Relaxed crystal structures

In8V7O28(PO4) (Cmm2), relaxed in r2SCANh:
{"group": "Cmm2", "cell": {"a": 11.346, "b": 13.299, "c": 8.438}, "sites": [["P", "2a", 0, 0, 0.3551], ["V", "2b", 0, 0.5, 0.3637], ["V", "4d", 0.2485, 0, 0.8587], ["V", "4e", 0, 0.2516, 0.6426], ["V", "4c", 0.25, 0.25, 0.1404], ["In", "4e", 0, 0.1241, 0.0109], ["In", "4e", 0, 0.3755, 0], ["In", "8f", 0.2442, 0.1249, 0.4978], ["O", "4e", 0, 0.0961, 0.2584], ["O", "4d", 0.1127, 0, 0.4644], ["O", "4e", 0, 0.3994, 0.2502], ["O", "4d", 0.3664, 0, 0.4743], ["O", "8f", 0.2464, 0.1014, 0.7458], ["O", "4d", 0.1216, 0, 0.9778], ["O", "4d", 0.3777, 0, 0.9746], ["O", "4e", 0, 0.1519, 0.7585], ["O", "4e", 0, 0.355, 0.7513], ["O", "8f", 0.1286, 0.2517, 0.5253], ["O", "8f", 0.2497, 0.1477, 0.2509], ["O", "8f", 0.1208, 0.2501, 0.0259]]}

MgIn7V7O28(SO4) (P1), relaxed in r2SCANh:
{"group": "P1", "cell": {"a": 8.708, "b": 8.729, "c": 8.433, "alpha": 89.78, "beta": 90.1, "gamma": 98.83}, "sites": [["S", "1a", 0.001, 0.0003, 0.3574], ["Mg", "1a", 0.1253, 0.3836, 0.5008], ["V", "1a", 0.4974, 0.4994, 0.3632], ["V", "1a", 0.2489, 0.2488, 0.8544], ["V", "1a", 0.7516, 0.7521, 0.8592], ["V", "1a", 0.7548, 0.2487, 0.6397], ["V", "1a", 0.2474, 0.7505, 0.6393], ["V", "1a", 0, 0.5003, 0.1468], ["V", "1a", 0.4999, 0.0001, 0.1405], ["In", "1a", 0.8774, 0.1255, 0.0029], ["In", "1a", 0.1242, 0.8758, 0.0018], ["In", "1a", 0.6254, 0.3754, -0.0011], ["In", "1a", 0.3738, 0.6238, -0.0013], ["In", "1a", 0.3754, 0.1281, 0.4983], ["In", "1a", 0.8776, 0.6165, 0.5001], ["In", "1a", 0.6214, 0.8762, 0.4988], ["O", "1a", 0.9073, 0.0911, 0.2615], ["O", "1a", 0.092, 0.9073, 0.2618], ["O", "1a", 0.1073, 0.1069, 0.4603], ["O", "1a", 0.8927, 0.8923, 0.4615], ["O", "1a", 0.5985, 0.3982, 0.2497], ["O", "1a", 0.3989, 0.6031, 0.249], ["O", "1a", 0.3632, 0.3689, 0.4719], ["O", "1a", 0.6337, 0.6334, 0.4755], ["O", "1a", 0.1489, 0.3448, 0.7379], ["O", "1a", 0.3508, 0.143, 0.7449], ["O", "1a", 0.8555, 0.6534, 0.7461], ["O", "1a", 0.652, 0.8562, 0.7456], ["O", "1a", 0.1216, 0.1212, 0.9784], ["O", "1a", 0.878, 0.8786, 0.9808], ["O", "1a", 0.3785, 0.3789, 0.9708], ["O", "1a", 0.6225, 0.6226, 0.9736], ["O", "1a", 0.854, 0.1447, 0.7539], ["O", "1a", 0.1453, 0.8517, 0.7526], ["O", "1a", 0.6523, 0.3527, 0.7507], ["O", "1a", 0.3534, 0.6502, 0.7509], ["O", "1a", 0.8841, 0.3741, 0.5256], ["O", "1a", 0.3753, 0.881, 0.521], ["O", "1a", 0.122, 0.6212, 0.5254], ["O", "1a", 0.6238, 0.1213, 0.5215], ["O", "1a", 0.0986, 0.4016, 0.2618], ["O", "1a", 0.3962, 0.1016, 0.2508], ["O", "1a", 0.8949, 0.6059, 0.2529], ["O", "1a", 0.6042, 0.898, 0.2511], ["O", "1a", 0.8717, 0.3683, 0.0308], ["O", "1a", 0.3698, 0.8719, 0.026], ["O", "1a", 0.1289, 0.6313, 0.0297], ["O", "1a", 0.6307, 0.1284, 0.0263]]}

LiIn7V7O28(ClO4) (P1), relaxed in r2SCANh:
{"group": "P1", "cell": {"a": 8.738, "b": 8.746, "c": 8.476, "alpha": 89.8, "beta": 90.29, "gamma": 98.35}, "sites": [["Cl", "1a", 0.0003, -0.0022, 0.3614], ["Li", "1a", 0.1433, 0.4066, 0.5037], ["V", "1a", 0.5011, 0.4993, 0.3594], ["V", "1a", 0.2477, 0.2512, 0.8569], ["V", "1a", 0.7516, 0.7514, 0.8586], ["V", "1a", 0.7563, 0.2417, 0.6379], ["V", "1a", 0.2412, 0.7548, 0.637], ["V", "1a", 0.0015, 0.5011, 0.147], ["V", "1a", 0.5004, 0.0004, 0.1423], ["In", "1a", 0.878, 0.127, 0.99], ["In", "1a", 0.1252, 0.8762, 0.9894], ["In", "1a", 0.627, 0.375, 0.9983], ["In", "1a", 0.3725, 0.6235, 0.9979], ["In", "1a", 0.3855, 0.1362, 0.5005], ["In", "1a", 0.875, 0.6003, 0.5014], ["In", "1a", 0.6061, 0.8669, 0.5012], ["O", "1a", 0.911, 0.089, 0.2675], ["O", "1a", 0.0874, 0.9062, 0.2665], ["O", "1a", 0.1031, 0.0963, 0.4627], ["O", "1a", 0.8943, 0.8943, 0.46], ["O", "1a", 0.6026, 0.3978, 0.2468], ["O", "1a", 0.401, 0.6035, 0.2463], ["O", "1a", 0.3757, 0.3723, 0.4714], ["O", "1a", 0.6364, 0.6332, 0.4739], ["O", "1a", 0.1479, 0.3508, 0.7491], ["O", "1a", 0.346, 0.1454, 0.7415], ["O", "1a", 0.8537, 0.6521, 0.7448], ["O", "1a", 0.6512, 0.8547, 0.7447], ["O", "1a", 0.1208, 0.1202, 0.9817], ["O", "1a", 0.8781, 0.8789, 0.9804], ["O", "1a", 0.3813, 0.38, 0.9705], ["O", "1a", 0.6228, 0.623, 0.9704], ["O", "1a", 0.862, 0.1367, 0.7455], ["O", "1a", 0.1373, 0.8593, 0.7449], ["O", "1a", 0.6557, 0.3438, 0.7534], ["O", "1a", 0.3478, 0.6574, 0.7523], ["O", "1a", 0.8753, 0.3641, 0.5212], ["O", "1a", 0.3678, 0.8851, 0.5184], ["O", "1a", 0.1178, 0.6302, 0.5245], ["O", "1a", 0.6252, 0.1129, 0.5217], ["O", "1a", 0.1012, 0.4048, 0.2585], ["O", "1a", 0.3968, 0.1016, 0.2531], ["O", "1a", 0.8961, 0.6058, 0.2558], ["O", "1a", 0.6036, 0.8978, 0.254], ["O", "1a", 0.8725, 0.3658, 0.0321], ["O", "1a", 0.3693, 0.874, 0.0281], ["O", "1a", 0.129, 0.6358, 0.0306], ["O", "1a", 0.633, 0.1262, 0.0293]]}

In7HfV7O28(CO4) (Cm), relaxed in r2SCANh:
{"group": "Cm", "cell": {"a": 13.28, "b": 11.266, "c": 8.36, "beta": 90.07}, "sites": [["C", "2a", -0.0035, 0, 0.3517], ["Hf", "2a", 0.1219, 0, 0.0239], ["V", "2a", 0.4994, 0, 0.3671], ["V", "4b", 0.001, 0.2485, 0.8568], ["V", "2a", 0.2536, 0, 0.6452], ["V", "2a", 0.7464, 0, 0.6444], ["V", "4b", 0.2498, 0.2505, 0.137], ["In", "2a", 0.8778, 0, 0.026], ["In", "2a", 0.3769, 0, 0.0013], ["In", "2a", 0.6245, 0, 0.0005], ["In", "4b", 0.1233, 0.2346, 0.4936], ["In", "4b", 0.8789, 0.2306, 0.4916], ["O", "2a", 0.0795, 0, 0.2519], ["O", "2a", 0.9079, 0, 0.2743], ["O", "4b", 0.0023, 0.1045, 0.4546], ["O", "2a", 0.3984, 0, 0.251], ["O", "2a", 0.5999, 0, 0.2511], ["O", "4b", -0.0003, 0.3635, 0.474], ["O", "4b", 0.1027, 0.2469, 0.7451], ["O", "4b", 0.8995, 0.244, 0.7445], ["O", "4b", 0.0051, 0.1192, 0.9777], ["O", "4b", 0.0001, 0.3764, 0.9764], ["O", "2a", 0.1551, 0, 0.7701], ["O", "2a", 0.8447, 0, 0.7658], ["O", "2a", 0.3584, 0, 0.7526], ["O", "2a", 0.6414, 0, 0.7511], ["O", "4b", 0.255, 0.1281, 0.5263], ["O", "4b", 0.7455, 0.1293, 0.5253], ["O", "4b", 0.1471, 0.251, 0.246], ["O", "4b", 0.8532, 0.2514, 0.2446], ["O", "4b", 0.2456, 0.117, 0.0258], ["O", "4b", 0.751, 0.1201, 0.0236]]}

In7HfV7O28(CO4) (Cm), relaxed in PBEsol:
{"group": "Cm", "cell": {"a": 13.304, "b": 11.285, "c": 8.403, "beta": 90.1}, "sites": [["C", "2a", -0.004, 0, 0.3501], ["Hf", "2a", 0.1221, 0, 0.0236], ["V", "2a", 0.4994, 0, 0.3663], ["V", "4b", 0.0014, 0.2485, 0.856], ["V", "2a", 0.2535, 0, 0.6462], ["V", "2a", 0.7465, 0, 0.6452], ["V", "4b", 0.2498, 0.2502, 0.1372], ["In", "2a", 0.8782, 0, 0.0261], ["In", "2a", 0.3771, 0, 0.0009], ["In", "2a", 0.6249, 0, 0.0003], ["In", "4b", 0.1233, 0.2347, 0.4931], ["In", "4b", 0.8787, 0.2307, 0.4916], ["O", "2a", 0.0783, 0, 0.2498], ["O", "2a", 0.9064, 0, 0.2749], ["O", "4b", 0.0021, 0.1044, 0.4542], ["O", "2a", 0.398, 0, 0.25], ["O", "2a", 0.6003, 0, 0.2504], ["O", "4b", -0.0003, 0.3636, 0.474], ["O", "4b", 0.1033, 0.247, 0.744], ["O", "4b", 0.8993, 0.2438, 0.7438], ["O", "4b", 0.0058, 0.1191, 0.977], ["O", "4b", 0.0004, 0.3763, 0.9764], ["O", "2a", 0.1551, 0, 0.772], ["O", "2a", 0.845, 0, 0.7671], ["O", "2a", 0.3591, 0, 0.7528], ["O", "2a", 0.6409, 0, 0.7513], ["O", "4b", 0.2551, 0.1281, 0.5266], ["O", "4b", 0.7454, 0.1292, 0.5253], ["O", "4b", 0.1466, 0.2513, 0.2461], ["O", "4b", 0.8535, 0.2518, 0.2451], ["O", "4b", 0.2455, 0.1168, 0.0257], ["O", "4b", 0.7514, 0.1203, 0.023]]}

In8V7O28(NO4) (Cmm2), relaxed in r2SCAN:
{"group": "Cmm2", "cell": {"a": 11.32, "b": 13.3, "c": 8.444}, "sites": [["N", "2a", 0, 0, 0.3492], ["V", "2b", 0, 0.5, 0.3654], ["V", "4d", 0.2484, 0, 0.858], ["V", "4e", 0, 0.2544, 0.6405], ["V", "4c", 0.25, 0.25, 0.1388], ["In", "4e", 0, 0.1227, 0.0072], ["In", "4e", 0, 0.3755, 0.0006], ["In", "8f", 0.2371, 0.1236, 0.495], ["O", "4e", 0, 0.084, 0.2746], ["O", "4d", 0.1066, 0, 0.4678], ["O", "4e", 0, 0.3989, 0.2504], ["O", "4d", 0.3646, 0, 0.4745], ["O", "8f", 0.2453, 0.102, 0.7457], ["O", "4d", 0.1211, 0, 0.9814], ["O", "4d", 0.3772, 0, 0.9755], ["O", "4e", 0, 0.1533, 0.7558], ["O", "4e", 0, 0.3576, 0.7517], ["O", "8f", 0.129, 0.2552, 0.5225], ["O", "8f", 0.2494, 0.1467, 0.2477], ["O", "8f", 0.1192, 0.2482, 0.0255]]}

BeIn7V7O28(SO4) (P1), relaxed in r2SCANh:
{"group": "P1", "cell": {"a": 8.691, "b": 8.711, "c": 8.34, "alpha": 88.5, "beta": 91.32, "gamma": 97.86}, "sites": [["S", "1a", 0.0047, -0.0126, 0.3579], ["Be", "1a", 0.1785, 0.4301, 0.5017], ["V", "1a", 0.5016, 0.507, 0.367], ["V", "1a", 0.2438, 0.2538, 0.8346], ["V", "1a", 0.7535, 0.7494, 0.8653], ["V", "1a", 0.7423, 0.2511, 0.6398], ["V", "1a", 0.2539, 0.7501, 0.6367], ["V", "1a", 0.0065, 0.4942, 0.1683], ["V", "1a", 0.4967, 0.0023, 0.1348], ["In", "1a", 0.8777, 0.125, 0.0022], ["In", "1a", 0.1241, 0.8736, -0.0008], ["In", "1a", 0.6251, 0.3752, 1.0023], ["In", "1a", 0.3736, 0.6224, 1], ["In", "1a", 0.3664, 0.133, 0.4902], ["In", "1a", 0.8844, 0.6151, 0.5077], ["In", "1a", 0.6225, 0.8804, 0.4994], ["O", "1a", 0.913, 0.0858, 0.2615], ["O", "1a", 0.0924, 0.8943, 0.259], ["O", "1a", 0.1113, 0.0811, 0.4671], ["O", "1a", 0.8927, 0.8792, 0.4589], ["O", "1a", 0.5935, 0.3989, 0.2529], ["O", "1a", 0.4019, 0.6148, 0.2519], ["O", "1a", 0.358, 0.3829, 0.4741], ["O", "1a", 0.6366, 0.6367, 0.4791], ["O", "1a", 0.1548, 0.3477, 0.6922], ["O", "1a", 0.3509, 0.1428, 0.7421], ["O", "1a", 0.8591, 0.6507, 0.7549], ["O", "1a", 0.6539, 0.8569, 0.7481], ["O", "1a", 0.1206, 0.1244, 0.9616], ["O", "1a", 0.8796, 0.8772, 0.9846], ["O", "1a", 0.3707, 0.3788, 0.9595], ["O", "1a", 0.6236, 0.6218, 0.9807], ["O", "1a", 0.8529, 0.1485, 0.7533], ["O", "1a", 0.1448, 0.8433, 0.7492], ["O", "1a", 0.6429, 0.3554, 0.7549], ["O", "1a", 0.3668, 0.6531, 0.7498], ["O", "1a", 0.8541, 0.3759, 0.5203], ["O", "1a", 0.3737, 0.8813, 0.5163], ["O", "1a", 0.1341, 0.6078, 0.5279], ["O", "1a", 0.6119, 0.1221, 0.5207], ["O", "1a", 0.1022, 0.406, 0.3096], ["O", "1a", 0.3915, 0.1049, 0.2419], ["O", "1a", 0.8972, 0.6061, 0.2557], ["O", "1a", 0.6038, 0.9001, 0.2497], ["O", "1a", 0.8774, 0.3647, 0.0506], ["O", "1a", 0.3688, 0.8722, 0.0203], ["O", "1a", 0.1305, 0.6232, 0.0422], ["O", "1a", 0.6297, 0.1295, 0.0236]]}

PdIn7V7O28(SO4) (P1), relaxed in r2SCANh:
{"group": "P1", "cell": {"a": 8.655, "b": 8.882, "c": 8.431, "alpha": 89.1, "beta": 90.22, "gamma": 99}, "sites": [["S", "1a", 0.0026, 0.983, 0.3557], ["Pd", "1a", 0.127, 0.3756, 0.5024], ["V", "1a", 0.494, 0.5016, 0.3609], ["V", "1a", 0.2499, 0.2495, 0.8535], ["V", "1a", 0.7515, 0.7524, 0.8596], ["V", "1a", 0.7602, 0.2498, 0.6406], ["V", "1a", 0.2445, 0.7664, 0.6393], ["V", "1a", 0, 0.4981, 0.1498], ["V", "1a", 0.4987, 0, 0.1384], ["In", "1a", 0.8782, 0.1237, 0.0077], ["In", "1a", 0.1235, 0.8748, 0.0018], ["In", "1a", 0.6266, 0.3758, 0.9994], ["In", "1a", 0.3716, 0.6235, 0.9904], ["In", "1a", 0.3774, 0.1289, 0.4958], ["In", "1a", 0.8734, 0.6188, 0.5004], ["In", "1a", 0.6238, 0.879, 0.4977], ["O", "1a", 0.9203, 0.0886, 0.2652], ["O", "1a", 0.083, 0.8889, 0.253], ["O", "1a", 0.114, 0.0642, 0.4676], ["O", "1a", 0.8811, 0.8791, 0.4515], ["O", "1a", 0.5958, 0.4009, 0.2504], ["O", "1a", 0.3976, 0.6023, 0.2427], ["O", "1a", 0.3599, 0.3654, 0.4704], ["O", "1a", 0.6282, 0.6331, 0.474], ["O", "1a", 0.1476, 0.3459, 0.7351], ["O", "1a", 0.355, 0.1511, 0.7441], ["O", "1a", 0.8562, 0.6557, 0.7483], ["O", "1a", 0.6513, 0.8542, 0.7438], ["O", "1a", 0.1236, 0.1214, 0.9777], ["O", "1a", 0.875, 0.8797, 0.9808], ["O", "1a", 0.3782, 0.3797, 0.9685], ["O", "1a", 0.6215, 0.6202, 0.9712], ["O", "1a", 0.8556, 0.1454, 0.7568], ["O", "1a", 0.1476, 0.866, 0.7578], ["O", "1a", 0.6571, 0.3511, 0.7506], ["O", "1a", 0.3396, 0.6488, 0.7462], ["O", "1a", 0.8939, 0.3823, 0.5301], ["O", "1a", 0.3837, 0.8914, 0.5255], ["O", "1a", 0.1154, 0.6685, 0.5144], ["O", "1a", 0.6307, 0.1265, 0.5204], ["O", "1a", 0.1026, 0.4038, 0.2705], ["O", "1a", 0.3939, 0.099, 0.2479], ["O", "1a", 0.8879, 0.5953, 0.2512], ["O", "1a", 0.6052, 0.9015, 0.2505], ["O", "1a", 0.8742, 0.3641, 0.0352], ["O", "1a", 0.3713, 0.8704, 0.0253], ["O", "1a", 0.126, 0.63, 0.0316], ["O", "1a", 0.6307, 0.1306, 0.0265]]}

PdIn7V7O28(SO4) (P1), relaxed in PBEsol:
{"group": "P1", "cell": {"a": 8.664, "b": 8.903, "c": 8.475, "alpha": 89.06, "beta": 90.25, "gamma": 99.01}, "sites": [["S", "1a", 0.0033, 0.9829, 0.3553], ["Pd", "1a", 0.1273, 0.3762, 0.5024], ["V", "1a", 0.4933, 0.5016, 0.3606], ["V", "1a", 0.2506, 0.249, 0.8518], ["V", "1a", 0.7516, 0.7522, 0.8591], ["V", "1a", 0.7613, 0.2498, 0.6409], ["V", "1a", 0.2445, 0.7666, 0.6398], ["V", "1a", -0.0003, 0.4984, 0.1514], ["V", "1a", 0.4986, 0.0001, 0.1387], ["In", "1a", 0.8784, 0.1234, 0.0076], ["In", "1a", 0.1234, 0.8748, 0.0014], ["In", "1a", 0.6268, 0.3756, 0.9995], ["In", "1a", 0.3715, 0.6236, 0.9903], ["In", "1a", 0.3781, 0.129, 0.4955], ["In", "1a", 0.8734, 0.619, 0.5007], ["In", "1a", 0.624, 0.8792, 0.4976], ["O", "1a", 0.9199, 0.0892, 0.2648], ["O", "1a", 0.0852, 0.8877, 0.2536], ["O", "1a", 0.1139, 0.0649, 0.4691], ["O", "1a", 0.8807, 0.878, 0.4518], ["O", "1a", 0.5953, 0.4003, 0.2501], ["O", "1a", 0.3971, 0.6029, 0.2417], ["O", "1a", 0.3575, 0.3653, 0.4699], ["O", "1a", 0.6277, 0.6328, 0.4745], ["O", "1a", 0.1488, 0.3448, 0.7306], ["O", "1a", 0.3571, 0.1503, 0.7435], ["O", "1a", 0.8567, 0.6549, 0.7481], ["O", "1a", 0.651, 0.8543, 0.7432], ["O", "1a", 0.124, 0.1213, 0.9769], ["O", "1a", 0.875, 0.8794, 0.9813], ["O", "1a", 0.3782, 0.3799, 0.9676], ["O", "1a", 0.6216, 0.6199, 0.9715], ["O", "1a", 0.8564, 0.1445, 0.7574], ["O", "1a", 0.1463, 0.8664, 0.7576], ["O", "1a", 0.6581, 0.3516, 0.7511], ["O", "1a", 0.3394, 0.6484, 0.7471], ["O", "1a", 0.8965, 0.3823, 0.5307], ["O", "1a", 0.3835, 0.8913, 0.525], ["O", "1a", 0.1158, 0.6663, 0.5149], ["O", "1a", 0.6315, 0.1269, 0.5199], ["O", "1a", 0.1024, 0.4052, 0.2746], ["O", "1a", 0.3938, 0.0999, 0.2483], ["O", "1a", 0.8859, 0.5953, 0.2519], ["O", "1a", 0.6052, 0.9009, 0.2509], ["O", "1a", 0.8746, 0.3635, 0.0362], ["O", "1a", 0.3712, 0.8707, 0.0249], ["O", "1a", 0.1258, 0.6303, 0.0325], ["O", "1a", 0.6308, 0.1306, 0.0261]]}

PdIn7V7O28(SO4) (P1), relaxed in r2SCANh:
{"group": "P1", "cell": {"a": 8.744, "b": 8.75, "c": 8.466, "alpha": 89.86, "beta": 90.12, "gamma": 98.88}, "sites": [["S", "1a", 0.001, 0.997, 0.3549], ["Pd", "1a", 0.1221, 0.3755, 0.4996], ["V", "1a", 0.5005, 0.5002, 0.3605], ["V", "1a", 0.2473, 0.2503, 0.8585], ["V", "1a", 0.7512, 0.7524, 0.8573], ["V", "1a", 0.7506, 0.2484, 0.6405], ["V", "1a", 0.2476, 0.7506, 0.6399], ["V", "1a", 0.0004, 0.5004, 0.1413], ["V", "1a", 0.5, 0.0001, 0.1405], ["In", "1a", 0.877, 0.1257, 0.0016], ["In", "1a", 0.1242, 0.876, 0.0001], ["In", "1a", 0.6253, 0.3756, 0.9986], ["In", "1a", 0.3738, 0.6239, 0.9985], ["In", "1a", 0.3751, 0.1259, 0.4981], ["In", "1a", 0.8767, 0.6194, 0.4976], ["In", "1a", 0.6204, 0.8758, 0.4981], ["O", "1a", 0.9099, 0.0909, 0.2612], ["O", "1a", 0.0899, 0.9036, 0.2587], ["O", "1a", 0.1093, 0.0992, 0.4598], ["O", "1a", 0.8915, 0.8902, 0.4579], ["O", "1a", 0.6021, 0.4004, 0.2473], ["O", "1a", 0.3991, 0.6014, 0.2473], ["O", "1a", 0.3737, 0.3679, 0.4721], ["O", "1a", 0.6347, 0.6354, 0.4727], ["O", "1a", 0.1443, 0.3507, 0.7513], ["O", "1a", 0.3442, 0.1466, 0.742], ["O", "1a", 0.8543, 0.6541, 0.744], ["O", "1a", 0.6522, 0.8562, 0.7439], ["O", "1a", 0.1207, 0.1205, 0.9801], ["O", "1a", 0.8778, 0.8791, 0.9781], ["O", "1a", 0.3795, 0.3788, 0.9729], ["O", "1a", 0.6222, 0.6232, 0.9711], ["O", "1a", 0.8535, 0.1475, 0.7532], ["O", "1a", 0.1468, 0.8526, 0.7523], ["O", "1a", 0.6476, 0.35, 0.7519], ["O", "1a", 0.352, 0.6497, 0.7512], ["O", "1a", 0.8729, 0.3766, 0.5234], ["O", "1a", 0.3754, 0.8799, 0.5218], ["O", "1a", 0.1197, 0.6253, 0.5243], ["O", "1a", 0.6217, 0.1192, 0.5231], ["O", "1a", 0.1016, 0.3993, 0.25], ["O", "1a", 0.3967, 0.101, 0.2511], ["O", "1a", 0.8979, 0.6036, 0.2519], ["O", "1a", 0.6034, 0.8984, 0.2513], ["O", "1a", 0.8706, 0.3684, 0.0274], ["O", "1a", 0.37, 0.8722, 0.0263], ["O", "1a", 0.1291, 0.6327, 0.0264], ["O", "1a", 0.631, 0.1281, 0.0273]]}

PtIn7V7O28(SO4) (P1), relaxed in r2SCANh:
{"group": "P1", "cell": {"a": 8.639, "b": 8.92, "c": 8.44, "alpha": 89.04, "beta": 90.22, "gamma": 98.97}, "sites": [["S", "1a", 0.0028, 0.9787, 0.3552], ["Pt", "1a", 0.128, 0.3747, 0.5024], ["V", "1a", 0.4935, 0.5024, 0.3599], ["V", "1a", 0.2507, 0.2488, 0.8538], ["V", "1a", 0.7516, 0.7524, 0.8593], ["V", "1a", 0.7613, 0.2495, 0.6411], ["V", "1a", 0.2438, 0.7699, 0.6392], ["V", "1a", 0, 0.498, 0.1499], ["V", "1a", 0.4981, 0.0001, 0.1384], ["In", "1a", 0.8782, 0.1231, 0.0094], ["In", "1a", 0.1234, 0.8746, 0.0017], ["In", "1a", 0.627, 0.3759, 0.9994], ["In", "1a", 0.3714, 0.6237, 0.9884], ["In", "1a", 0.3766, 0.1289, 0.4958], ["In", "1a", 0.8726, 0.6186, 0.5005], ["In", "1a", 0.6242, 0.8796, 0.4974], ["O", "1a", 0.9239, 0.088, 0.2666], ["O", "1a", 0.0805, 0.8847, 0.2504], ["O", "1a", 0.1152, 0.0524, 0.4696], ["O", "1a", 0.8781, 0.8761, 0.4484], ["O", "1a", 0.5956, 0.4015, 0.2503], ["O", "1a", 0.3979, 0.6026, 0.2409], ["O", "1a", 0.359, 0.3651, 0.4696], ["O", "1a", 0.6273, 0.6328, 0.4736], ["O", "1a", 0.1489, 0.3442, 0.7329], ["O", "1a", 0.3566, 0.1517, 0.7446], ["O", "1a", 0.8568, 0.6561, 0.7483], ["O", "1a", 0.6511, 0.8533, 0.7432], ["O", "1a", 0.1239, 0.1214, 0.9779], ["O", "1a", 0.8742, 0.8799, 0.9804], ["O", "1a", 0.3784, 0.3802, 0.9681], ["O", "1a", 0.6215, 0.6198, 0.9702], ["O", "1a", 0.8552, 0.1451, 0.7581], ["O", "1a", 0.148, 0.869, 0.7591], ["O", "1a", 0.6583, 0.351, 0.7505], ["O", "1a", 0.3358, 0.6489, 0.7451], ["O", "1a", 0.8969, 0.3832, 0.5317], ["O", "1a", 0.3855, 0.8933, 0.527], ["O", "1a", 0.1135, 0.6785, 0.5124], ["O", "1a", 0.6317, 0.1277, 0.5205], ["O", "1a", 0.1032, 0.4051, 0.2726], ["O", "1a", 0.3927, 0.0983, 0.2481], ["O", "1a", 0.8869, 0.5935, 0.2511], ["O", "1a", 0.6051, 0.9025, 0.2506], ["O", "1a", 0.8747, 0.363, 0.036], ["O", "1a", 0.3718, 0.8704, 0.0253], ["O", "1a", 0.1256, 0.6297, 0.0316], ["O", "1a", 0.6305, 0.1312, 0.0274]]}

AgIn7V7O28(ClO4) (P1), relaxed in r2SCANh:
{"group": "P1", "cell": {"a": 8.805, "b": 8.804, "c": 8.551, "alpha": 89.96, "beta": 90.23, "gamma": 98.47}, "sites": [["Cl", "1a", -0.0019, 0.9918, 0.358], ["Ag", "1a", 0.1421, 0.3886, 0.5104], ["V", "1a", 0.5102, 0.5014, 0.3523], ["V", "1a", 0.2438, 0.253, 0.8685], ["V", "1a", 0.7508, 0.7514, 0.8547], ["V", "1a", 0.7521, 0.2422, 0.6387], ["V", "1a", 0.2409, 0.7624, 0.6407], ["V", "1a", 0.0024, 0.4981, 0.1365], ["V", "1a", 0.5004, 0.0003, 0.1433], ["In", "1a", 0.8772, 0.1262, 0.9869], ["In", "1a", 0.1241, 0.8754, 0.9926], ["In", "1a", 0.6273, 0.3747, 0.9955], ["In", "1a", 0.3722, 0.6234, 0.9958], ["In", "1a", 0.3886, 0.1346, 0.5017], ["In", "1a", 0.8743, 0.6049, 0.4971], ["In", "1a", 0.6069, 0.8677, 0.4998], ["O", "1a", 0.9131, 0.0869, 0.2671], ["O", "1a", 0.0816, 0.8993, 0.2622], ["O", "1a", 0.1026, 0.0839, 0.4611], ["O", "1a", 0.8895, 0.8901, 0.4538], ["O", "1a", 0.6124, 0.4034, 0.2397], ["O", "1a", 0.4034, 0.5992, 0.2418], ["O", "1a", 0.3984, 0.3707, 0.4684], ["O", "1a", 0.64, 0.6376, 0.4668], ["O", "1a", 0.1352, 0.3592, 0.7843], ["O", "1a", 0.3319, 0.1573, 0.735], ["O", "1a", 0.8519, 0.6529, 0.7411], ["O", "1a", 0.6517, 0.8538, 0.7411], ["O", "1a", 0.1196, 0.117, 0.9881], ["O", "1a", 0.8768, 0.879, 0.9757], ["O", "1a", 0.3836, 0.3789, 0.9748], ["O", "1a", 0.6216, 0.623, 0.964], ["O", "1a", 0.8613, 0.1411, 0.7443], ["O", "1a", 0.1423, 0.8675, 0.7507], ["O", "1a", 0.6487, 0.3387, 0.7541], ["O", "1a", 0.3406, 0.6563, 0.7528], ["O", "1a", 0.864, 0.3687, 0.5217], ["O", "1a", 0.3718, 0.8884, 0.5243], ["O", "1a", 0.1128, 0.653, 0.5228], ["O", "1a", 0.6259, 0.1115, 0.5229], ["O", "1a", 0.1055, 0.3969, 0.2354], ["O", "1a", 0.3983, 0.1006, 0.2552], ["O", "1a", 0.9023, 0.5978, 0.2543], ["O", "1a", 0.6019, 0.8984, 0.2547], ["O", "1a", 0.8701, 0.3648, 0.0249], ["O", "1a", 0.3695, 0.874, 0.0307], ["O", "1a", 0.1293, 0.6373, 0.027], ["O", "1a", 0.633, 0.1248, 0.0308]]}

NaIn7V7O28(ClO4) (P1), relaxed in r2SCANh:
{"group": "P1", "cell": {"a": 8.8, "b": 8.773, "c": 8.537, "alpha": 90.02, "beta": 90.21, "gamma": 98.6}, "sites": [["Cl", "1a", -0.0009, 0.9973, 0.3587], ["Na", "1a", 0.1337, 0.3835, 0.5078], ["V", "1a", 0.5071, 0.4998, 0.3541], ["V", "1a", 0.244, 0.2531, 0.8666], ["V", "1a", 0.7506, 0.7517, 0.8552], ["V", "1a", 0.7528, 0.2421, 0.6385], ["V", "1a", 0.2402, 0.7585, 0.6392], ["V", "1a", 0.0014, 0.4999, 0.1381], ["V", "1a", 0.501, -0.0002, 0.1428], ["In", "1a", 0.8775, 0.127, 0.9871], ["In", "1a", 0.1245, 0.8758, 0.9905], ["In", "1a", 0.6269, 0.3748, 0.9962], ["In", "1a", 0.3721, 0.6233, 0.9964], ["In", "1a", 0.3895, 0.1348, 0.5007], ["In", "1a", 0.8749, 0.6044, 0.4978], ["In", "1a", 0.6053, 0.8662, 0.5], ["O", "1a", 0.9106, 0.088, 0.2662], ["O", "1a", 0.0846, 0.9051, 0.2646], ["O", "1a", 0.103, 0.096, 0.4585], ["O", "1a", 0.894, 0.8953, 0.4578], ["O", "1a", 0.6093, 0.4009, 0.2417], ["O", "1a", 0.4028, 0.5998, 0.243], ["O", "1a", 0.391, 0.3706, 0.4686], ["O", "1a", 0.6394, 0.6361, 0.4683], ["O", "1a", 0.1373, 0.359, 0.7803], ["O", "1a", 0.332, 0.1553, 0.7346], ["O", "1a", 0.8516, 0.6528, 0.7414], ["O", "1a", 0.6514, 0.8544, 0.7417], ["O", "1a", 0.1196, 0.1177, 0.9874], ["O", "1a", 0.8772, 0.8793, 0.9763], ["O", "1a", 0.3834, 0.379, 0.9746], ["O", "1a", 0.6216, 0.6234, 0.9654], ["O", "1a", 0.8619, 0.141, 0.7441], ["O", "1a", 0.14, 0.864, 0.748], ["O", "1a", 0.6495, 0.3394, 0.7538], ["O", "1a", 0.3426, 0.6563, 0.7524], ["O", "1a", 0.8655, 0.3676, 0.521], ["O", "1a", 0.3697, 0.8866, 0.522], ["O", "1a", 0.1145, 0.6422, 0.524], ["O", "1a", 0.6259, 0.1108, 0.5226], ["O", "1a", 0.1029, 0.3988, 0.2382], ["O", "1a", 0.3988, 0.1007, 0.2541], ["O", "1a", 0.9011, 0.6016, 0.2545], ["O", "1a", 0.6022, 0.8976, 0.2545], ["O", "1a", 0.8697, 0.366, 0.0255], ["O", "1a", 0.3695, 0.874, 0.0293], ["O", "1a", 0.1293, 0.6377, 0.0272], ["O", "1a", 0.6334, 0.1247, 0.0299]]}
